Relaxed surfaces of ZrNa2O3 (C2/m)

Miller indices refer to the conventional cell with roughly a = 5.6 Å, b = 9.8 Å, c = 5.8 Å, beta = 109.0°. A slab's termination, or an adsorbate's site, needn't be the most stable one. Unless it was free, the lattice is the bulk crystal's, which may come from another functional.

A (10-1) slab (20 Na, 30 O and 10 Zr atoms), relaxed in r2SCAN:
60
Lattice="6.5872 0 0 0 9.7203 0 0 0 24.7243" pbc="T T F"
O 1.247 0 7.491
O 5.118 3.001 7.505
Na 6.572 4.86 7.529
O 5.118 6.719 7.505
Na 3.27 1.548 7.598
Na 3.493 4.86 7.557
Na 3.27 8.172 7.598
O 5.134 0 7.827
Zr 6.485 1.636 7.872
O 1.504 3.015 7.946
O 1.504 6.705 7.946
Zr 6.485 8.084 7.872
O 0.04 1.762 9.874
O 2.992 4.86 9.94
O 0.04 7.959 9.874
Na 1.624 0 10.016
Zr 1.624 3.252 10.005
Na 4.888 3.342 10.031
Na 4.888 6.378 10.031
Zr 1.624 6.468 10.005
Na 4.792 0 10.07
O 0.241 4.86 10.081
O 3.131 1.802 10.249
O 3.131 7.918 10.249
O 1.637 3.072 12.136
O 1.637 6.648 12.136
O 4.535 0 12.326
O 1.799 0 12.398
Na 6.461 1.539 12.362
Zr 3.167 1.638 12.362
Na 3.167 4.86 12.362
Na 6.461 4.86 12.362
Zr 3.167 8.082 12.362
Na 6.461 8.181 12.362
O 4.697 3.072 12.588
O 4.697 6.648 12.588
O 3.203 1.802 14.476
O 3.203 7.918 14.476
O 6.093 4.86 14.644
Na 1.542 0 14.655
Na 4.71 0 14.708
Na 1.446 3.342 14.694
Zr 4.71 3.252 14.719
Na 1.446 6.378 14.694
Zr 4.71 6.468 14.719
O 3.342 4.86 14.784
O 6.294 1.762 14.85
O 6.294 7.959 14.85
O 4.83 3.015 16.778
O 4.83 6.705 16.778
O 1.2 0 16.898
Zr 6.436 1.636 16.853
Zr 6.436 8.084 16.853
Na 3.065 1.548 17.127
Na 3.065 8.172 17.127
O 5.087 0 17.233
O 1.217 3.001 17.219
Na 2.841 4.86 17.168
Na 6.35 4.86 17.195
O 1.217 6.719 17.219

A (131) slab (20 Na, 30 O and 10 Zr atoms), relaxed in r2SCAN:
60
Lattice="7.3529 0 0 -3.114 8.7686 0 0 0 24.6378" pbc="T T F"
O 1.078 0.09 7.476
Na 3.162 1.164 7.54
Na 0.362 2.546 7.509
O 2.695 3.465 7.534
O -0.888 4.984 7.475
Na 1.609 5.491 7.622
Na 3.041 8.401 7.586
O 4.05 6.147 7.817
Zr -1.392 7.036 7.848
O 5.391 2.139 7.915
Zr 4.547 4.097 7.854
O 0.664 7.589 7.932
O 4.622 3.914 9.849
Na 2.312 3.319 9.934
O -1.226 7.097 9.86
Na 1.008 0.47 9.999
O 3.448 1.031 10.048
Zr 5.386 1.872 9.973
Na -0.536 4.796 9.972
Zr 0.866 7.755 10.001
O 2.781 8.602 9.951
Na 3.819 6.325 10.123
O 0.039 2.519 10.196
O 1.575 5.772 10.217
O 5.483 2.037 12.108
O 0.799 7.562 12.116
Zr 0.156 2.663 12.322
O 2.077 3.53 12.266
Na 4.526 4.123 12.319
Zr 1.543 5.584 12.316
Na -1.472 7.021 12.278
Na 2.969 8.508 12.319
Na 3.17 1.226 12.36
O -0.378 4.717 12.372
O 0.899 0.685 12.522
O 3.569 6.209 12.53
O 0.123 2.474 14.421
O 1.66 5.728 14.441
Na 5.233 1.922 14.515
Zr 0.833 0.491 14.636
O -1.749 7.216 14.59
Na 0.691 7.776 14.639
Na 2.235 3.451 14.666
Na -0.613 4.928 14.703
Zr 3.666 6.375 14.665
O 3.156 8.413 14.687
O 2.925 1.149 14.777
O 4.429 4.332 14.789
O 1.035 0.658 16.706
O 3.66 6.107 16.723
Zr 3.091 1.211 16.79
O 5.002 2.1 16.821
Zr 4.504 4.15 16.784
Na 0.09 2.756 17.016
O -0.996 4.781 17.104
Na 1.337 5.701 17.128
Na -1.464 7.083 17.098
Na 2.897 8.614 17.052
O 2.586 3.262 17.163
O 0.621 8.157 17.162

A (021) slab (24 Na, 36 O and 12 Zr atoms), relaxed in r2SCAN:
72
Lattice="7.3529 0 0 1.3686 11.1699 0 0 0 25.8773" pbc="T T F"
Na 4.717 10.965 7.472
O 5.403 0.509 8.126
Na 1.035 6.822 8.147
Na 0.26 1.252 8.226
O 6.186 6.092 8.18
O 2.654 1.741 8.352
O 3.32 7.447 8.381
Zr 4.517 2.217 8.948
Zr 5.187 7.72 8.869
O 6.536 3.061 9.017
O 7.253 8.667 8.995
Na 1.728 3.563 9.39
Na 2.381 9.131 9.451
O 4.8 9.762 9.475
O 4.116 4.113 9.675
Zr 6.088 4.876 9.807
Zr 6.79 10.443 9.807
O 0.743 5.383 10.344
O 1.422 11.008 10.322
Na 3.014 6.148 10.423
Na 2.322 0.616 10.475
O 4.589 1.231 10.648
O 5.255 6.822 10.629
Na 7.472 7.562 11.107
Na 6.778 2 11.152
O 1.603 2.779 11.712
O 2.269 8.391 11.703
Na 4.535 8.966 11.802
O 6.842 9.762 11.848
Na 3.866 3.413 11.882
O 6.173 4.179 11.889
Zr 0.802 4.671 12.352
Zr 1.489 10.252 12.353
O 3.44 11.052 12.648
O 2.76 5.472 12.661
Na 4.526 0.412 12.939
Na 5.21 5.997 12.939
O 6.98 0.942 13.23
O 7.661 6.522 13.216
Zr 1.579 1.742 13.524
Zr 2.266 7.323 13.525
O 3.578 2.232 14.03
O 4.247 7.815 13.988
Na 6.555 8.581 13.995
Na 5.886 3.028 14.075
O 0.799 3.603 14.175
O 1.465 9.216 14.166
Na 3.642 9.995 14.725
Na 2.948 4.433 14.771
O 5.165 5.172 15.248
O 5.831 10.764 15.229
Na 6.729 0.208 15.402
Na 7.406 5.846 15.454
O 2.324 6.611 15.533
O 1.645 0.987 15.555
Zr 3.63 1.551 16.07
Zr 4.332 7.118 16.07
O 6.304 7.881 16.202
O 5.62 2.233 16.402
Na 0.686 2.863 16.427
Na 1.34 8.432 16.488
O 3.167 3.327 16.883
O 3.884 8.934 16.86
Zr 5.904 9.777 16.929
Zr 5.234 4.274 17.008
O 7.1 4.547 17.497
O 7.766 10.253 17.526
Na 2.032 5.172 17.73
O 4.234 5.902 17.697
Na 2.807 10.743 17.652
O 3.649 0.315 17.751
Na 5.703 1.029 18.405
